Relaxed structures from a DFT study of the I2 stacking fault on (0001) in a random wurtzite Zn0.917Cd0.083O alloy

They can include metastable forms and reference structures, such as a clean host or a free molecule. Learned potentials proposed many of the starting structures, and made any amorphous part.

The alloy (Cd6O72Zn66), relaxed in r2SCAN:
144
Lattice="9.7978 -5.6568 0 0 11.3136 0 0 1.8856 15.7812" pbc="T T T"
Zn 6.568 -1.895 0.294
Zn 8.194 0.925 0.296
Zn 1.604 0.995 0.322
Zn 4.892 0.97 0.258
Zn 0.011 3.762 0.319
Zn 3.269 3.774 0.322
Zn 6.538 3.807 0.289
Zn 9.761 3.78 0.292
Zn 4.951 6.548 0.343
Zn 8.163 6.609 0.326
Cd 3.29 -1.85 0.358
Zn 1.612 6.534 0.354
O 4.727 0.828 2.217
O 6.533 3.957 2.248
O 6.511 -1.895 2.277
O 8.322 0.849 2.271
O 1.599 0.924 2.299
O 0.048 3.735 2.3
O 3.275 3.757 2.316
O 9.787 3.788 2.285
O 1.672 6.556 2.331
O 4.914 6.621 2.317
O 8.163 6.633 2.306
O 3.236 9.407 2.53
Zn 9.796 -3.786 2.943
Zn 8.187 -1.021 2.876
Zn 3.215 1.865 2.93
Cd 6.507 1.884 2.882
Zn 4.878 4.751 2.942
Zn 8.184 4.758 2.943
Zn 0.072 7.564 2.893
Zn 4.905 -0.971 2.991
Zn 1.643 4.69 2.971
Zn 3.28 7.5 2.975
Zn 6.533 7.548 2.954
Zn 1.593 10.384 2.988
O 8.142 -1.124 4.835
O 0.001 1.833 4.921
O 3.231 1.877 4.912
O 4.881 4.74 4.917
O 8.157 4.702 4.93
O 6.532 7.509 4.937
O 0.139 7.644 4.858
O 4.925 -0.931 4.965
O 6.371 1.965 5.045
O 1.627 4.715 4.973
O 3.315 7.537 4.953
O 1.64 10.394 4.969
Zn 9.789 -1.944 5.512
Zn 3.289 3.753 5.531
Zn 1.676 6.631 5.544
Zn 3.276 9.425 5.529
Zn 6.516 -1.935 5.584
Zn 1.629 0.947 5.587
Zn 4.822 0.933 5.625
Cd 8.192 0.914 5.579
Zn 6.5 3.83 5.595
Zn 4.911 6.592 5.592
Zn 8.163 6.584 5.562
Zn 0.009 9.466 5.58
O 9.628 -1.947 7.471
O 3.401 3.691 7.498
O 8.154 6.565 7.546
O 1.623 6.798 7.511
O 3.299 9.445 7.516
O 6.512 -1.912 7.565
O 4.892 0.915 7.601
O 1.626 0.951 7.572
O 6.525 3.76 7.568
O 9.791 3.811 7.566
O 4.901 6.59 7.574
O 8.154 0.944 7.757
Zn 1.671 10.358 8.142
Zn 9.768 -3.783 8.155
Zn 4.903 -0.959 8.203
Zn 8.11 -0.965 8.249
Zn 3.269 1.862 8.206
Zn 6.491 1.897 8.237
Zn 9.778 1.95 8.239
Cd 1.614 4.729 8.182
Zn 4.922 4.715 8.215
Zn 8.137 4.695 8.184
Zn 6.546 7.52 8.185
Zn 3.298 7.589 8.184
O 0.018 2.058 10.124
O 1.806 10.28 10.121
O 4.927 -0.959 10.195
O 8.154 -0.931 10.228
O 3.251 1.923 10.188
O 6.471 1.876 10.23
O 9.767 1.894 10.217
O 8.017 4.614 10.153
O 4.863 4.732 10.199
O 3.304 7.542 10.178
O 6.58 7.514 10.167
O 1.628 4.78 10.364
Zn 8.16 -2.806 10.839
Zn 3.322 0.036 10.788
Zn 6.528 0.001 10.839
Zn 4.875 2.863 10.841
Zn 6.495 5.652 10.843
Zn 1.641 8.43 10.787
Zn 4.954 8.464 10.777
Cd 0.015 11.301 10.805
Zn 9.757 0.027 10.884
Zn 8.114 2.78 10.861
Zn 1.65 2.879 10.861
Zn 3.282 5.697 10.883
O 5.076 8.392 12.746
O 8.202 -2.846 12.822
O 6.539 -0.015 12.826
O 3.269 0.189 12.77
O 1.629 2.873 12.84
O 4.9 2.901 12.828
O 6.562 5.64 12.831
O 1.474 8.385 12.757
O 9.759 -0.013 12.865
O 8.126 2.812 12.855
O 3.275 5.688 12.866
O 0.005 11.292 12.989
Zn 4.949 1.011 13.4
Cd 3.275 9.415 13.394
Zn 6.588 -1.892 13.464
Zn 9.793 -1.883 13.481
Zn 8.149 0.934 13.486
Zn 1.615 1.01 13.472
Zn 9.757 3.732 13.502
Zn 3.257 3.8 13.47
Zn 6.536 3.784 13.498
Zn 1.601 6.556 13.479
Zn 4.935 6.571 13.471
Zn 8.159 6.61 13.486
O 6.533 -1.89 15.448
O 1.506 1.041 15.431
O 5.06 1.024 15.359
O 4.895 6.575 15.447
O 9.77 -1.869 15.46
O 8.195 0.936 15.465
O 3.249 3.783 15.453
O 6.563 3.792 15.5
O 1.631 6.564 15.46
O 8.148 6.63 15.46
O 0.026 9.422 15.487
O 3.275 9.26 15.559

The alloy (Cd6O72Zn66), relaxed in r2SCAN:
144
Lattice="9.7978 -5.6568 0 0 11.3136 0 1.633 -0.9428 15.7799" pbc="T T T"
Zn 8.165 -4.704 0.323
Zn 6.57 -1.895 0.293
Zn 9.81 -1.898 0.319
Zn 8.193 0.92 0.3
Zn 1.605 0.996 0.322
Zn 4.889 0.968 0.259
Zn 3.266 3.773 0.323
Zn 6.535 3.813 0.285
Zn 9.763 3.787 0.289
Zn 4.95 6.545 0.348
Cd 3.289 -1.843 0.361
Zn 1.613 6.532 0.361
O 4.725 0.826 2.218
O 6.534 3.962 2.244
O 8.164 -4.68 2.301
O 6.509 -1.892 2.278
O 9.847 -1.922 2.299
O 8.32 0.846 2.277
O 1.599 0.925 2.297
O 3.273 3.759 2.315
O 9.789 3.791 2.284
O 1.674 6.552 2.34
O 4.913 6.621 2.322
O 3.235 9.409 2.532
Zn 6.536 -3.764 2.949
Zn 9.794 -3.786 2.941
Zn 8.187 -1.025 2.88
Zn 3.215 1.866 2.925
Cd 6.504 1.89 2.877
Zn 9.87 1.908 2.887
Zn 4.879 4.749 2.942
Zn 8.185 4.76 2.943
Zn 4.904 -0.972 2.999
Zn 1.64 4.687 2.981
Zn 3.28 7.503 2.979
Zn 1.594 10.385 2.99
O 8.142 -1.134 4.84
O 9.793 -3.823 4.915
O 3.234 1.883 4.904
O 9.939 1.985 4.853
O 4.889 4.734 4.915
O 8.163 4.705 4.93
O 6.538 7.512 4.929
O 1.641 -0.914 4.97
O 4.919 -0.93 4.975
O 6.37 1.975 5.042
O 1.62 4.707 4.986
O 3.314 7.543 4.961
Zn 9.78 -1.955 5.535
Zn 3.267 -1.882 5.547
Zn 3.295 3.753 5.532
Zn 1.675 6.63 5.542
Zn 6.511 -1.937 5.588
Zn 4.821 0.941 5.621
Cd 8.188 0.911 5.557
Zn 1.629 0.959 5.575
Zn 6.512 3.835 5.607
Zn 9.811 3.807 5.576
Zn 4.919 6.59 5.571
Zn 8.163 6.586 5.57
O 9.61 -1.975 7.499
O 3.268 -1.856 7.544
O 1.629 0.99 7.55
O 3.418 3.7 7.499
O 4.922 6.579 7.547
O 1.626 6.79 7.512
O 6.49 -1.915 7.569
O 4.89 0.931 7.596
O 6.565 3.771 7.585
O 9.806 3.791 7.559
O 8.148 6.567 7.552
O 8.139 0.917 7.732
Zn 1.643 -0.904 8.144
Zn 3.321 7.575 8.145
Zn 9.764 -3.81 8.199
Zn 4.889 -0.943 8.195
Zn 3.271 1.874 8.217
Zn 6.498 1.898 8.228
Zn 9.761 1.922 8.219
Cd 1.607 4.714 8.156
Zn 4.945 4.715 8.208
Zn 8.184 4.704 8.202
Zn 6.538 7.521 8.195
Zn 8.091 -0.978 8.26
O 1.654 -0.767 10.118
O 3.441 7.453 10.124
O 9.791 -3.757 10.183
O 8.117 -0.975 10.242
O 4.899 -0.912 10.181
O 9.658 1.798 10.187
O 3.256 1.945 10.198
O 6.486 1.907 10.219
O 4.92 4.714 10.196
O 8.208 4.689 10.183
O 6.563 7.522 10.186
O 1.587 4.712 10.338
Zn 9.796 -5.63 10.825
Zn 8.17 -2.851 10.842
Zn 4.962 -2.792 10.786
Zn 6.518 0.033 10.837
Zn 3.296 0.066 10.814
Zn 3.269 5.613 10.82
Zn 6.576 5.633 10.783
Cd 1.66 8.488 10.815
Zn 9.73 -0.034 10.901
Zn 1.611 2.814 10.87
Zn 8.117 2.824 10.853
Zn 4.881 2.854 10.855
O 9.834 -5.674 12.81
O 8.181 -2.852 12.826
O 4.909 -2.633 12.768
O 3.267 0.055 12.798
O 6.538 0.071 12.827
O 8.185 2.814 12.843
O 4.887 2.853 12.841
O 3.114 5.57 12.79
O 6.702 5.564 12.751
O 9.754 -0.014 12.89
O 1.605 2.797 12.85
O 1.64 8.471 12.999
Zn 6.594 -1.818 13.397
Cd 4.915 6.602 13.412
Zn 8.222 -4.729 13.465
Zn 9.797 -1.903 13.48
Zn 3.253 -1.804 13.459
Zn 1.633 0.931 13.476
Zn 4.891 0.969 13.459
Zn 8.161 0.96 13.515
Zn 3.229 3.732 13.479
Zn 6.546 3.738 13.461
Zn 9.787 3.782 13.482
Zn 1.59 6.569 13.518
O 3.141 -1.781 15.419
O 6.695 -1.805 15.356
O 4.881 0.955 15.443
O 6.521 3.747 15.439
O 8.165 6.593 15.45
O 9.831 -1.897 15.462
O 1.607 0.956 15.453
O 8.193 0.965 15.515
O 3.263 3.736 15.459
O 9.78 3.803 15.457
O 1.658 6.596 15.502
O 4.908 6.436 15.574

The alloy (Cd6O72Zn66), relaxed in r2SCAN:
144
Lattice="9.7978 -5.6568 0 0 11.3136 0 -1.633 -0.9428 15.7774" pbc="T T T"
Zn 8.168 -4.702 0.327
Zn 6.577 -1.888 0.299
Cd 3.287 -1.846 0.342
Zn 8.19 0.919 0.303
Zn 1.603 0.993 0.321
Zn 4.897 0.969 0.266
Zn 0.009 3.759 0.32
Zn 3.268 3.769 0.324
Zn 6.536 3.807 0.291
Zn 9.76 3.789 0.293
Zn 4.949 6.548 0.34
Zn 1.611 6.532 0.358
O 4.731 0.83 2.224
O 8.165 -4.678 2.306
O 6.515 -1.889 2.282
O 8.319 0.846 2.279
O 1.598 0.925 2.295
O 0.045 3.736 2.299
O 3.277 3.757 2.317
O 6.534 3.956 2.252
O 1.673 6.553 2.337
O 4.914 6.619 2.315
O -0.01 9.448 2.286
O 3.233 -1.904 2.515
Zn 6.532 -3.763 2.947
Zn 8.19 -1.022 2.892
Zn 0 1.873 2.944
Zn 3.214 1.865 2.926
Cd 6.508 1.887 2.896
Zn 4.88 4.752 2.947
Zn 8.185 4.76 2.943
Zn 0.072 7.565 2.887
Zn 4.9 -0.976 2.99
Zn 1.596 -0.929 2.989
Zn 1.643 4.685 2.972
Zn 3.283 7.506 2.969
O 6.527 -3.797 4.927
O 8.146 -1.124 4.853
O 0.003 1.84 4.918
O 3.227 1.878 4.906
O 4.889 4.738 4.924
O 8.163 4.71 4.93
O 3.321 7.547 4.948
O 0.143 7.644 4.854
O 1.641 -0.914 4.969
O 4.913 -0.938 4.964
O 1.628 4.701 4.974
O 6.374 1.966 5.062
Zn -0.008 3.708 5.539
Zn 3.296 3.748 5.535
Zn 1.687 6.622 5.517
Zn 8.16 -4.714 5.55
Zn 3.265 -1.886 5.552
Zn 6.507 -1.932 5.583
Zn 4.812 0.928 5.61
Cd 8.201 0.917 5.587
Zn 1.626 0.952 5.591
Zn 6.513 3.835 5.604
Zn 4.912 6.596 5.59
Zn 0.013 9.467 5.575
O 8.14 -4.705 7.527
O 3.259 -1.86 7.546
O -0.167 3.703 7.503
O 3.425 3.68 7.502
O 1.654 6.766 7.477
O 6.488 -1.896 7.563
O 4.869 0.904 7.58
O 1.614 0.968 7.572
O 6.573 3.765 7.584
O 4.904 6.589 7.573
O -0.004 9.458 7.56
O 8.172 0.95 7.771
Zn 6.531 -3.774 8.196
Zn 4.878 -0.957 8.217
Zn 8.094 -0.966 8.241
Zn 1.636 -0.925 8.173
Zn -0.04 1.863 8.199
Zn 3.265 1.855 8.222
Zn 6.473 1.879 8.191
Cd 1.634 4.714 8.184
Zn 4.952 4.708 8.199
Zn 8.175 4.75 8.173
Zn 0.032 7.589 8.208
Zn 3.299 7.584 8.183
O 8.184 4.883 10.141
O 6.531 -3.756 10.18
O 4.856 -0.97 10.205
O 8.117 -0.962 10.218
O 1.638 -0.911 10.163
O 6.35 1.791 10.167
O 0 1.934 10.183
O 3.22 1.897 10.204
O 4.934 4.698 10.18
O 0.177 7.458 10.177
O 3.3 7.532 10.178
O 1.654 4.714 10.373
Zn 4.912 -2.84 10.827
Zn 8.154 -2.84 10.843
Zn 3.26 0.02 10.826
Zn 0.035 0.056 10.814
Cd 8.152 2.812 10.805
Zn -0.042 5.609 10.833
Zn 3.326 5.658 10.82
Zn 6.526 5.69 10.829
Zn 1.703 8.53 10.796
Zn 6.478 -0.044 10.859
Zn 1.617 2.821 10.89
Zn 4.837 2.834 10.853
O 8.143 -2.857 12.825
O 4.921 -2.845 12.812
O 0.005 0.051 12.797
O 3.277 0.063 12.814
O 4.916 2.817 12.839
O -0.188 5.559 12.799
O 3.448 5.575 12.785
O 6.569 5.646 12.813
O 1.646 8.678 12.778
O 6.49 -0.016 12.852
O 1.626 2.833 12.871
O 8.159 2.815 12.993
Zn 3.333 -1.823 13.398
Cd 1.626 6.586 13.39
Zn 8.17 -4.72 13.466
Zn 6.539 -1.899 13.465
Zn 1.633 0.948 13.47
Zn 8.103 0.919 13.523
Zn 4.901 0.957 13.497
Zn -0.035 3.722 13.483
Zn 3.28 3.741 13.469
Zn 6.515 3.79 13.484
Zn 4.966 6.601 13.478
Zn -0.021 9.503 13.451
O 8.14 -4.698 15.445
O 6.569 -1.893 15.447
O 3.435 -1.803 15.357
O 3.257 3.744 15.447
O -0.13 9.531 15.413
O 1.619 0.947 15.451
O 8.185 0.941 15.504
O 4.931 0.964 15.5
O -0.003 3.732 15.463
O 6.511 3.805 15.458
O 4.904 6.6 15.459
O 1.639 6.432 15.559

The alloy (Cd6O72Zn66), relaxed in r2SCAN:
144
Lattice="9.7978 -5.6568 0 0 11.3136 0 1.633 0.9428 15.7816" pbc="T T T"
Zn 6.57 -1.881 0.291
Zn 9.808 -1.889 0.313
Cd 3.261 -1.842 0.328
Zn 8.209 0.929 0.305
Zn 1.594 0.982 0.305
Zn 4.887 0.954 0.275
Zn 3.275 3.761 0.321
Zn 6.542 3.812 0.28
Zn 9.753 3.797 0.309
Zn 4.943 6.539 0.34
Zn 8.157 6.627 0.337
Zn 1.617 6.527 0.365
O 4.726 0.823 2.23
O 6.536 3.965 2.242
O 6.514 -1.888 2.277
O 9.847 -1.921 2.292
O 8.33 0.849 2.282
O 1.597 0.917 2.284
O 3.279 3.755 2.313
O 9.789 3.796 2.294
O 1.675 6.555 2.34
O 4.911 6.619 2.314
O 8.161 6.639 2.313
O 3.23 9.411 2.506
Zn 9.799 -3.784 2.935
Zn 8.191 -1.023 2.883
Zn 3.21 1.861 2.922
Cd 6.508 1.89 2.868
Zn 9.875 1.913 2.898
Zn 4.88 4.751 2.944
Zn 8.182 4.764 2.949
Zn 6.527 7.552 2.95
Zn 4.899 -0.98 2.991
Zn 1.645 4.685 2.966
Zn 3.284 7.508 2.969
Zn 1.597 10.385 3
O 8.15 -1.131 4.844
O 9.797 -3.822 4.91
O 3.234 1.875 4.901
O 9.944 1.995 4.864
O 4.885 4.741 4.919
O 8.163 4.709 4.935
O 3.319 7.546 4.948
O 6.524 7.512 4.932
O 4.919 -0.933 4.966
O 6.373 1.97 5.035
O 1.626 4.706 4.965
O 1.639 10.398 4.98
Zn 9.796 -1.952 5.529
Zn 3.29 3.749 5.523
Zn 1.685 6.622 5.524
Zn 3.272 9.427 5.544
Zn 6.513 -1.934 5.579
Zn 4.824 0.937 5.616
Cd 8.193 0.916 5.562
Zn 1.628 0.961 5.581
Zn 6.507 3.832 5.593
Zn 9.805 3.813 5.596
Zn 4.908 6.594 5.596
Zn 8.159 6.597 5.558
O 9.648 -1.971 7.49
O 3.406 3.68 7.485
O 8.134 6.593 7.539
O 1.643 6.771 7.486
O 3.283 9.455 7.535
O 6.506 -1.904 7.559
O 4.905 0.922 7.594
O 1.624 0.988 7.558
O 6.551 3.762 7.567
O 9.784 3.81 7.591
O 4.891 6.587 7.582
O 8.168 0.936 7.742
Zn 1.656 10.404 8.126
Zn 9.755 -3.804 8.197
Zn 8.123 -0.975 8.221
Zn 4.902 -0.949 8.199
Zn 3.282 1.86 8.212
Zn 6.512 1.896 8.223
Zn 9.809 1.924 8.211
Cd 1.629 4.717 8.198
Zn 4.93 4.695 8.189
Zn 8.137 4.735 8.195
Zn 6.524 7.534 8.192
Zn 3.286 7.59 8.186
O 1.759 10.487 10.086
O 9.768 -3.76 10.181
O 8.189 -0.969 10.19
O 4.928 -0.939 10.185
O 9.847 1.741 10.169
O 3.29 1.897 10.19
O 6.537 1.88 10.214
O 4.872 4.675 10.162
O 8.002 4.809 10.16
O 3.271 7.553 10.179
O 6.495 7.561 10.176
O 1.651 4.688 10.377
Zn 6.552 -1.878 10.79
Zn 4.904 0.935 10.82
Zn 8.174 0.916 10.792
Zn 1.632 1.004 10.79
Zn 6.487 3.754 10.847
Zn 4.891 6.554 10.755
Zn 8.121 6.653 10.838
Zn 3.28 9.452 10.766
Zn 9.786 -1.896 10.88
Zn 3.294 3.743 10.886
Cd 9.804 3.804 10.856
Zn 1.686 6.589 10.893
O 4.894 6.386 12.725
O 3.103 9.524 12.738
O 6.673 -1.804 12.758
O 4.897 0.926 12.814
O 1.572 0.992 12.771
O 8.228 0.986 12.788
O 6.544 3.713 12.838
O 8.139 6.617 12.827
O 9.805 -1.867 12.86
O 3.271 3.716 12.864
O 1.667 6.624 12.88
O 9.772 3.802 13.037
Zn 3.202 0.066 13.394
Zn 6.589 0.055 13.383
Zn 6.547 5.599 13.443
Cd 4.883 8.453 13.388
Zn 8.193 -2.82 13.482
Zn 9.817 0.017 13.459
Zn 1.618 2.837 13.477
Zn 4.904 2.799 13.474
Zn 8.157 2.81 13.537
Zn 3.258 5.595 13.477
Zn 9.784 5.718 13.49
Zn 1.619 8.497 13.527
O 3.112 0.097 15.366
O 6.683 0.075 15.351
O 6.525 5.626 15.429
O 8.155 -2.827 15.467
O 9.831 0.004 15.451
O 1.601 2.849 15.459
O 4.883 2.824 15.458
O 8.189 2.838 15.544
O 3.273 5.618 15.462
O 9.784 5.709 15.467
O 1.674 8.496 15.511
O 4.904 8.317 15.558

The alloy (Cd6O72Zn66), relaxed in r2SCAN:
144
Lattice="9.7978 -5.6568 0 0 11.3136 0 -1.633 0.9428 15.778" pbc="T T T"
Zn 6.563 -1.891 0.281
Cd 3.259 -1.827 0.345
Zn 8.197 0.917 0.31
Zn 1.594 1.01 0.33
Zn 4.889 0.965 0.256
Zn 0.007 3.771 0.316
Zn 3.265 3.777 0.323
Zn 6.547 3.807 0.279
Zn 9.754 3.789 0.304
Zn 8.155 6.601 0.318
Zn 1.6 6.538 0.362
Zn 4.952 6.541 0.356
O 4.726 0.826 2.215
O 6.539 3.963 2.24
O 8.16 -4.684 2.299
O 6.51 -1.892 2.268
O 8.323 0.846 2.284
O 1.596 0.924 2.304
O 0.047 3.735 2.295
O 3.274 3.758 2.316
O 1.664 6.554 2.344
O 4.914 6.619 2.327
O -0.013 9.449 2.292
O 3.228 9.414 2.522
Zn 6.533 -3.763 2.947
Zn 8.186 -1.026 2.879
Zn -0.008 1.872 2.937
Zn 3.215 1.864 2.924
Cd 6.503 1.889 2.872
Zn 4.881 4.749 2.941
Zn 0.069 7.569 2.905
Zn 4.9 -0.975 2.987
Zn 1.64 4.686 2.975
Zn 8.183 4.761 2.957
Zn 3.279 7.506 2.964
Zn 1.59 10.386 3.003
O 8.149 -1.134 4.837
O -0.002 1.832 4.912
O 3.235 1.875 4.903
O 4.885 4.741 4.915
O 8.164 4.707 4.943
O 3.317 7.544 4.946
O 6.525 7.511 4.928
O 0.138 7.651 4.871
O 1.636 -0.918 4.985
O 4.921 -0.93 4.963
O 6.376 1.971 5.037
O 1.624 4.702 4.977
Zn 3.274 -1.887 5.537
Zn -0.011 3.7 5.532
Zn 3.297 3.747 5.526
Zn 1.683 6.624 5.523
Zn 6.513 -1.936 5.575
Zn 4.826 0.938 5.618
Cd 8.188 0.907 5.568
Zn 1.629 0.958 5.582
Zn 6.501 3.833 5.596
Zn 4.908 6.593 5.592
Zn 8.157 6.599 5.559
Zn 0.009 9.468 5.608
O 3.291 -1.859 7.531
O -0.169 3.676 7.494
O 3.427 3.678 7.489
O 8.131 6.601 7.537
O 1.641 6.77 7.487
O 6.511 -1.905 7.55
O 4.912 0.93 7.592
O 1.632 0.982 7.562
O 6.537 3.767 7.57
O 4.891 6.588 7.577
O -0.008 9.466 7.609
O 8.162 0.921 7.747
Zn 1.674 -0.913 8.14
Zn 4.914 -0.944 8.183
Zn -0.036 1.843 8.198
Zn 3.288 1.859 8.218
Zn 6.517 1.902 8.225
Cd 1.629 4.7 8.151
Zn 4.928 4.711 8.222
Zn 8.128 4.74 8.17
Zn 6.517 7.54 8.195
Zn 0.002 7.566 8.208
Zn 3.288 7.589 8.182
Zn 8.113 -0.985 8.254
O 1.799 -0.849 10.111
O 7.978 4.826 10.128
O 6.479 -3.736 10.175
O 8.172 -0.988 10.23
O 4.964 -0.91 10.158
O -0.008 1.861 10.183
O 3.303 1.892 10.196
O 6.56 1.912 10.214
O 4.857 4.726 10.203
O 0.033 7.374 10.17
O 3.254 7.549 10.174
O 1.644 4.625 10.324
Zn 8.11 -4.653 10.806
Zn 3.35 -1.867 10.76
Zn 8.161 0.905 10.825
Zn 1.658 0.985 10.812
Zn 4.935 0.953 10.811
Zn 1.676 6.525 10.82
Zn 4.88 6.607 10.82
Cd -0.014 9.464 10.766
Zn 6.528 -1.883 10.85
Zn -0.013 3.729 10.874
Zn 3.294 3.737 10.892
Zn 6.478 3.782 10.85
O 3.427 -1.796 12.732
O 8.108 -4.659 12.783
O 6.545 -1.865 12.831
O 1.63 0.948 12.807
O 4.962 0.982 12.794
O 8.184 0.955 12.829
O 6.509 3.788 12.839
O 1.643 6.406 12.783
O 4.879 6.605 12.814
O -0.018 3.727 12.855
O 3.293 3.712 12.875
O -0.148 9.542 12.939
Zn -0.057 0.112 13.447
Zn 3.317 0.06 13.373
Zn 6.523 5.674 13.435
Cd 1.664 8.468 13.444
Zn 4.94 -2.831 13.458
Zn 8.141 -2.817 13.485
Zn 6.55 0.009 13.454
Zn 1.627 2.827 13.469
Zn 4.927 2.817 13.51
Zn 8.11 2.823 13.501
Zn -0.02 5.611 13.463
Zn 3.295 5.599 13.466
O 3.413 0.077 15.342
O 6.56 -0.004 15.443
O -0.156 0.125 15.413
O 3.263 5.629 15.448
O 6.519 5.684 15.42
O 4.892 8.479 15.447
O 8.125 -2.805 15.462
O 1.612 2.839 15.456
O 4.933 2.841 15.514
O 8.177 2.833 15.493
O -0.004 5.628 15.454
O 1.641 8.324 15.611

The alloy (Cd6O72Zn66), relaxed in r2SCAN:
144
Lattice="9.7978 -5.6568 0 0 11.3136 0 0 -1.8856 15.7808" pbc="T T T"
Zn 4.889 0.965 0.245
Zn 8.161 -4.71 0.318
Zn 6.57 -1.894 0.288
Zn 8.206 0.932 0.291
Zn 1.599 0.994 0.32
Zn 0.009 3.778 0.333
Zn 3.265 3.765 0.324
Zn 6.537 3.798 0.295
Zn 9.759 3.788 0.311
Zn 1.603 6.539 0.35
Zn 4.952 6.537 0.34
Cd 3.287 -1.853 0.357
O 4.724 0.826 2.206
O 8.16 -4.683 2.301
O 6.512 -1.892 2.273
O 1.598 0.922 2.298
O 8.327 0.85 2.269
O 0.048 3.739 2.307
O 3.275 3.755 2.316
O 9.785 3.789 2.297
O 6.533 3.956 2.253
O 1.667 6.557 2.332
O 4.913 6.617 2.315
O 3.231 -1.906 2.529
Zn 6.531 -3.765 2.948
Zn 9.793 -3.785 2.933
Zn 8.186 -1.021 2.879
Zn 3.215 1.862 2.926
Cd 6.504 1.879 2.87
Zn 4.878 4.75 2.946
Zn 0.072 7.566 2.904
Zn 4.902 -0.973 2.985
Zn 1.593 -0.929 2.998
Zn 1.644 4.69 2.974
Zn 8.181 4.76 2.952
Zn 3.281 7.501 2.969
O 8.149 -1.131 4.839
O 6.525 -3.801 4.929
O 0 1.836 4.909
O 3.235 1.876 4.906
O 4.882 4.742 4.921
O 8.161 4.707 4.94
O 3.316 7.543 4.949
O 0.139 7.649 4.87
O 1.636 -0.918 4.979
O 4.921 -0.93 4.959
O 6.37 1.971 5.034
O 1.625 4.706 4.974
Zn 9.79 -1.953 5.534
Zn 3.274 -1.885 5.536
Zn 3.291 3.748 5.532
Zn 1.682 6.623 5.528
Zn 8.162 -4.715 5.554
Zn 6.512 -1.931 5.575
Zn 4.825 0.934 5.62
Cd 8.183 0.911 5.563
Zn 1.625 0.957 5.58
Zn 6.502 3.832 5.596
Zn 4.908 6.596 5.594
Zn 0.008 9.471 5.601
O 8.145 -4.715 7.532
O 9.639 -1.974 7.498
O 3.288 -1.858 7.528
O 3.411 3.68 7.497
O 1.638 6.775 7.49
O 6.508 -1.895 7.552
O 4.909 0.916 7.593
O 1.623 0.976 7.558
O 6.54 3.764 7.572
O 9.787 3.816 7.599
O 4.895 6.594 7.58
O 8.148 0.925 7.739
Zn 1.67 -0.917 8.144
Zn 6.535 -3.769 8.175
Zn 9.765 -3.807 8.208
Zn 4.904 -0.953 8.208
Zn 8.116 -0.979 8.246
Zn 3.283 1.846 8.199
Zn 6.504 1.898 8.234
Zn 9.786 1.919 8.187
Cd 1.624 4.716 8.185
Zn 4.928 4.711 8.204
Zn 8.13 4.742 8.179
Zn 3.286 7.595 8.182
O 6.533 -3.728 10.148
O 1.795 -0.856 10.112
O 9.789 1.735 10.14
O 7.983 4.828 10.142
O 8.185 -0.977 10.22
O 4.937 -0.946 10.191
O 0.007 1.887 10.195
O 3.297 1.864 10.17
O 6.521 1.899 10.226
O 4.858 4.726 10.185
O 3.263 7.549 10.174
O 1.651 4.689 10.369
Zn 8.138 -4.651 10.833
Zn 3.313 -1.885 10.817
Zn 6.548 -1.881 10.832
Zn 4.907 0.923 10.839
Zn 8.14 0.911 10.823
Zn 1.658 0.976 10.822
Zn 3.291 3.713 10.826
Zn 6.472 3.781 10.842
Cd 9.787 3.805 10.79
Zn 1.643 6.605 10.83
Zn 4.923 6.619 10.755
Zn 9.796 -1.901 10.891
O 5.054 6.685 12.729
O 8.181 -4.68 12.817
O 3.266 -1.892 12.81
O 6.588 -1.847 12.809
O 1.618 0.91 12.808
O 4.911 0.883 12.83
O 8.142 0.96 12.825
O 3.279 3.55 12.786
O 6.51 3.775 12.832
O 1.494 6.719 12.795
O 0.013 3.781 12.877
O 9.742 3.825 12.961
Zn 4.949 -2.78 13.385
Zn 3.252 -0.006 13.445
Cd 3.275 5.629 13.401
Zn 9.781 -5.611 13.504
Zn 8.173 -2.815 13.477
Zn 6.549 0 13.489
Zn 9.764 0.021 13.469
Zn 1.614 2.777 13.478
Zn 4.929 2.755 13.47
Zn 8.135 2.829 13.478
Zn 6.576 5.66 13.452
Zn 1.6 8.559 13.468
O 5.055 -2.755 15.349
O 3.244 0.006 15.436
O 6.53 5.65 15.444
O 1.504 8.58 15.432
O 9.767 -5.623 15.483
O 8.195 -2.829 15.46
O 6.564 0.013 15.498
O 1.633 2.794 15.463
O 4.895 2.79 15.45
O 8.145 2.847 15.46
O 0.026 5.671 15.465
O 3.276 5.485 15.571
